Monoclinic Rb4RuO4 from first principles

This crystal was modelled from Cs4RuO4 (C2/m; itself a constructed crystal) by replacing Cs by Rb.

Structure relaxed by r2SCAN in the program VASP. Also run on that structure: the hybrid HSE06 (VASP). Relaxed separately: PBEsol (VASP) and the machine-learned potential MACE-MPA-0.

Computing times, on virtual CPUs of a shared Intel Xeon server
Method | k-points | One run
r2SCAN (VASP) | 6×6×5 | 3.2 min on 12 CPUs
PBEsol (VASP) | 6×6×5 | 3.4 min on 4 CPUs
HSE06 (VASP) | 4×4×3 | 29 min on 16 CPUs
MACE-MPA-0 | n/a | under 1 s on 1 CPU
One run is the wall time to compute the 9-atom cell from scratch, at fixed geometry with those k-points, plus any analysis of its bands, orbitals and charges, which differs between methods.

The spins were started parallel, and another order may lie lower.

Property | r2SCAN | HSE06 | PBEsol | MACE-MPA-0
Band gap (eV) | 0.63 | 1.95 | 0.25 | n/a
Formation energy (eV/atom) | −1.394 | n/a | −1.256 | −1.299
Spin moment per atom (μB) | 0.22 | 0.22 | 0.22 | n/a
Volume per atom (Å³) | 21.28 | n/a | 20.88 | 22.38
Bulk modulus (GPa) | n/a | n/a | n/a | 26

In r2SCAN the valence edge is mainly Ru d and O p; the conduction edge is mainly Ru d and O p. PBEsol+DMFT in the program w2dynamics has no result, as its self-consistent loop didn't settle.

At 0 K, MACE-MPA-0 finds no imaginary vibration in a supercell of 72 atoms.

{"space_group": "C2/m (No. 12)", "abc_angstrom": [9.677, 6.49, 6.358], "angles": [90, 106.39, 90], "sites": [["O", "8j", 0.1028, 0.2063, 0.1932], ["Ru", "2a", 0, 0, 0], ["Rb", "4i", 0.1893, 0, 0.5876], ["Rb", "4i", 0.3772, 0, 0.143]]}

Ru has 4 O at 1.90 Å.